Relaxed structures from a DFT study of a free-standing (110) film of 4 cation layers cut from rutile (P42/mnm) TiO2; 2×1 cell, with 4 HF taken up on each face per 38 Å² cell

They can include metastable forms, forms that only their symmetry keeps from distorting, and reference structures, such as a clean host or a free molecule. Many lattices were held, and may come from another functional. Learned potentials proposed many of the starting structures, and made any amorphous part.

A film (8 F, 8 H, 32 O and 16 Ti atoms), relaxed in r2SCAN+rVV10:
64
Lattice="5.9013 0 0 0 6.4826 0 0 0 31.6" pbc="T T F"
O 4.499 5.43 6.987
H 5.008 4.198 7.129
F 5.463 3.275 7.294
H 3.655 5.541 7.452
H 5.091 6.025 7.479
H 5.762 3.207 8.673
F 0.007 0.051 9.016
F 2.93 6.437 9.01
O 5.887 3.224 9.696
F 2.949 3.254 9.678
Ti 2.942 6.48 10.806
Ti 5.895 6.476 10.816
O 1.481 1.275 10.93
O 4.4 1.273 10.93
O 1.46 5.204 10.926
O 4.422 5.205 10.921
Ti 1.435 3.234 10.973
Ti 4.433 3.232 11.028
O 2.933 3.244 12.191
O 5.898 3.236 12.193
O 5.891 0.004 12.892
O 2.941 6.472 12.901
Ti 1.463 6.48 14.096
Ti 4.421 6.48 14.098
O 1.465 1.973 14.175
O 4.417 1.974 14.171
Ti 2.94 3.24 14.247
O 1.46 4.506 14.175
O 4.42 4.506 14.171
Ti 5.893 3.239 14.294
O 2.94 0.001 15.433
O 5.891 6.481 15.438
O 2.94 3.244 16.16
O 5.891 3.241 16.165
Ti 2.94 0.004 17.305
Ti 5.888 0.003 17.351
O 1.465 1.269 17.428
O 4.413 1.269 17.423
O 1.469 5.219 17.428
O 4.411 5.219 17.423
Ti 1.468 3.246 17.502
Ti 4.41 3.246 17.501
O 2.94 3.239 18.706
O 5.89 3.252 18.697
O 2.947 0.004 19.405
O 5.88 6.481 19.407
Ti 1.481 0.002 20.566
Ti 4.384 0.002 20.63
O 1.45 1.968 20.667
O 4.43 1.967 20.669
O 1.469 4.519 20.677
O 4.41 4.52 20.673
Ti 2.946 3.24 20.785
Ti 5.895 3.242 20.79
O 2.933 0.017 21.903
F 5.9 6.471 21.92
F 2.958 3.194 22.583
F 5.879 3.286 22.587
H 2.786 0.041 22.923
H 0.712 4.148 24.121
H 2.159 3.702 24.151
F 2.439 6.467 24.292
H 2.012 5.531 24.461
O 1.536 4.289 24.613

A film (8 F, 8 H, 32 O and 16 Ti atoms), relaxed in r2SCAN+rVV10:
64
Lattice="5.9013 0 0 0 6.4826 0 0 0 31.7" pbc="T T F"
O 4.487 5.329 7.021
H 4.967 4.081 7.145
F 5.399 3.148 7.304
H 3.631 5.455 7.456
H 5.074 5.919 7.526
H 5.737 3.151 8.674
F 5.892 0.061 9.002
F 2.92 6.455 8.997
F 2.94 3.285 9.671
O 5.875 3.25 9.691
Ti 2.931 0.029 10.79
Ti 5.883 0.036 10.804
O 1.468 1.301 10.915
O 4.39 1.301 10.917
O 1.45 5.232 10.919
O 4.41 5.234 10.917
Ti 1.423 3.275 10.965
Ti 4.423 3.273 11.027
O 2.921 3.267 12.185
O 5.888 3.268 12.187
O 2.929 0.022 12.893
O 5.881 0.034 12.883
Ti 1.451 0.031 14.086
Ti 4.407 0.031 14.088
O 1.453 2.003 14.17
O 4.407 2.004 14.165
Ti 2.928 3.271 14.24
O 1.451 4.537 14.17
O 4.407 4.536 14.164
Ti 5.881 3.272 14.299
O 2.931 0.03 15.427
O 5.879 0.027 15.431
O 2.932 3.269 16.156
O 5.881 3.271 16.162
Ti 2.927 0.032 17.298
Ti 5.877 0.03 17.338
O 1.456 1.294 17.423
O 4.405 1.294 17.422
O 1.459 5.246 17.422
O 4.404 5.246 17.422
Ti 1.465 3.273 17.503
Ti 4.392 3.273 17.502
O 2.931 3.271 18.7
O 5.882 3.269 18.698
O 2.931 0.034 19.404
O 5.88 0.022 19.408
Ti 1.477 0.033 20.587
Ti 4.383 0.036 20.595
O 1.454 1.992 20.675
O 4.41 1.989 20.668
O 1.45 4.544 20.676
O 4.415 4.545 20.674
Ti 2.933 3.272 20.832
Ti 5.884 3.27 20.764
O 2.927 0.025 21.904
F 5.882 0.017 21.926
F 2.96 3.295 22.6
F 5.877 3.256 22.577
H 2.888 6.229 22.882
H 5.214 4.124 23.885
F 2.853 5.798 24.274
H 3.752 5.329 24.433
O 4.974 4.736 24.608
H 5.709 5.355 24.679

A film (8 F, 8 H, 32 O and 16 Ti atoms), relaxed in r2SCAN+rVV10:
64
Lattice="5.9013 0 0 0 6.4826 0 0 0 31.6" pbc="T T F"
O 1.586 5.321 7.023
H 2.079 4.08 7.137
F 2.522 3.15 7.295
H 0.706 5.424 7.41
H 2.138 5.907 7.572
H 2.822 3.146 8.67
F 2.956 0.054 9.016
F 5.889 6.453 8.979
O 2.942 3.245 9.69
F 0.005 3.279 9.669
Ti 2.947 0.027 10.823
Ti 5.896 0.027 10.769
O 1.453 1.296 10.915
O 4.44 1.297 10.912
O 1.472 5.228 10.915
O 4.422 5.227 10.917
Ti 1.49 3.267 11.021
Ti 4.391 3.27 10.966
O 2.954 3.263 12.185
O 5.889 3.262 12.185
O 2.946 0.03 12.882
O 5.896 0.018 12.887
Ti 1.455 0.026 14.088
Ti 4.429 0.026 14.084
O 1.472 2 14.164
O 4.419 1.999 14.168
Ti 5.893 3.266 14.234
O 1.473 4.531 14.161
O 4.417 4.532 14.166
Ti 2.944 3.268 14.294
O 2.946 0.022 15.423
O 5.897 0.025 15.427
O 2.945 3.267 16.16
O 5.896 3.269 16.154
Ti 2.945 0.026 17.288
Ti 5.898 0.027 17.348
O 1.474 1.292 17.413
O 4.417 1.292 17.417
O 1.472 5.242 17.416
O 4.42 5.243 17.42
Ti 1.459 3.268 17.497
Ti 4.433 3.268 17.494
O 2.945 3.272 18.699
O 5.896 3.26 18.694
O 0.002 0.029 19.397
O 2.939 0.028 19.398
Ti 1.502 0.034 20.616
Ti 4.403 0.033 20.562
O 1.471 1.992 20.668
O 4.42 1.992 20.672
O 1.452 4.544 20.666
O 4.437 4.543 20.664
Ti 2.945 3.275 20.76
Ti 5.897 3.275 20.811
O 2.95 0.009 21.893
F 5.888 0.04 21.913
F 0.004 3.227 22.601
F 2.934 3.308 22.567
H 3.071 6.422 22.915
H 3.755 2.719 24.028
H 5.188 2.237 24.185
F 3.371 6.45 24.292
H 3.815 0.896 24.453
O 4.309 2.135 24.577
